Relaxed structures: P63/mmc Mo2GaC(0001) on Ibam SiS2(100)

6 cells of Mo2GaC(0001) on 1 of SiS2(100), with [1-100] along [001]; the film is strained by +4.7% and +3.9% in the plane and −5.6% along its normal. The learned potential PET-MAD placed the film on the substrate, for up to three pairs of terminations. DFT then relaxed up to 6 Å on each side of the interface, with the rest of the substrate held and the rest of the film rigid, and the same atoms of each slab alone.

The interface (12 C, 12 Ga, 24 Mo, 28 S and 14 Si atoms), relaxed in r2SCAN+rVV10:
90
Lattice="5.5245 0 0 0 9.4937 0 0 0 44.8" pbc="T T F"
S 0.016 1.127 6.89
S 2.779 8.351 6.881
Si 1.398 9.482 8.048
Si 4.161 9.481 8.049
S 2.78 1.13 9.203
S 0.018 8.331 9.195
S 0.009 3.623 9.745
S 2.771 5.868 9.752
Si 1.39 4.743 10.921
Si 4.152 4.742 10.921
S 2.772 3.606 12.082
S 0.009 5.869 12.091
S 0 1.128 12.55
S 2.762 8.365 12.55
Si 1.381 0 13.717
Si 4.143 0 13.717
S 2.762 1.128 14.885
S 0 8.365 14.885
S 0 3.619 15.34
S 2.762 5.875 15.34
Si 1.381 4.747 16.507
Si 4.143 4.747 16.507
S 2.762 3.619 17.674
S 0 5.875 17.674
S 0 1.128 18.13
S 2.762 8.365 18.13
Si 1.381 0 19.297
Si 4.143 0 19.297
S 2.762 1.128 20.464
S 0 8.365 20.464
S 5.501 3.594 20.954
S 2.739 5.894 20.957
Si 1.362 4.737 22.108
Si 4.124 4.749 22.108
S 2.747 3.629 23.283
S 5.509 5.854 23.285
S 0.99 0.83 23.895
S 3.752 8.643 23.894
Si 2.435 0.131 25.292
Si 5.199 9.34 25.291
S 4.779 2.719 25.769
S 2.018 6.749 25.769
Mo 3.888 0.874 27.32
Mo 1.127 8.593 27.319
Mo 0.89 2.406 27.562
Mo 3.856 3.843 27.611
Mo 1.094 5.623 27.611
Mo 3.653 7.058 27.563
C 0.146 0.765 28.542
C 2.795 2.342 28.536
C 0.033 7.124 28.537
C 2.908 8.701 28.541
C 0.115 3.996 28.649
C 2.877 5.47 28.651
Mo 1.977 0.725 29.628
Mo 4.739 8.74 29.627
Mo 4.687 2.311 29.724
Mo 1.925 3.917 29.732
Mo 4.688 5.547 29.733
Mo 1.925 7.155 29.724
Ga 3.776 0.777 31.685
Ga 1.014 2.359 31.685
Ga 3.776 3.942 31.685
Ga 1.014 5.524 31.685
Ga 3.776 7.106 31.685
Ga 1.014 8.688 31.685
Mo 1.936 0.777 33.66
Mo 4.699 2.359 33.66
Mo 1.936 3.942 33.66
Mo 4.699 5.524 33.66
Mo 1.936 7.106 33.66
Mo 4.699 8.688 33.66
C 0.096 0.777 34.769
C 2.858 2.36 34.769
C 0.096 3.942 34.769
C 2.858 5.524 34.769
C 0.096 7.106 34.769
C 2.858 8.689 34.769
Mo 3.78 0.776 35.876
Mo 1.018 2.359 35.876
Mo 3.78 3.941 35.876
Mo 1.018 5.523 35.876
Mo 3.78 7.106 35.876
Mo 1.018 8.688 35.876
Ga 1.952 0.78 37.901
Ga 4.714 2.363 37.901
Ga 1.952 3.945 37.901
Ga 4.714 5.527 37.901
Ga 1.952 7.11 37.901
Ga 4.714 8.692 37.901

The strained slab of P63/mmc Mo2GaC(0001) alone (12 C, 12 Ga and 24 Mo atoms), relaxed in r2SCAN+rVV10:
48
Lattice="5.5245 0 0 0 9.4937 0 0 0 24" pbc="T T F"
Mo 3.787 0.773 6.798
Mo 1.024 2.355 6.798
Mo 3.787 3.938 6.798
Mo 1.024 5.52 6.798
Mo 3.787 7.102 6.798
Mo 1.024 8.684 6.798
C 0.1 0.773 7.811
C 2.862 2.355 7.811
C 0.1 3.938 7.811
C 2.862 5.52 7.811
C 0.1 7.102 7.811
C 2.862 8.684 7.811
Mo 1.94 0.773 8.965
Mo 4.702 2.355 8.965
Mo 1.94 3.938 8.965
Mo 4.702 5.52 8.965
Mo 1.94 7.102 8.965
Mo 4.702 8.684 8.965
Ga 3.775 0.773 10.948
Ga 1.013 2.355 10.948
Ga 3.775 3.938 10.948
Ga 1.013 5.52 10.948
Ga 3.775 7.102 10.948
Ga 1.013 8.684 10.948
Mo 1.936 0.773 12.923
Mo 4.698 2.355 12.923
Mo 1.936 3.938 12.923
Mo 4.698 5.52 12.923
Mo 1.936 7.102 12.923
Mo 4.698 8.684 12.923
C 0.095 0.773 14.032
C 2.857 2.356 14.032
C 0.095 3.938 14.032
C 2.857 5.52 14.032
C 0.095 7.103 14.032
C 2.857 8.685 14.032
Mo 3.78 0.772 15.139
Mo 1.017 2.355 15.139
Mo 3.78 3.937 15.139
Mo 1.017 5.519 15.139
Mo 3.78 7.102 15.139
Mo 1.017 8.684 15.139
Ga 1.951 0.776 17.164
Ga 4.713 2.359 17.164
Ga 1.951 3.941 17.164
Ga 4.713 5.523 17.164
Ga 1.951 7.106 17.164
Ga 4.713 8.688 17.164
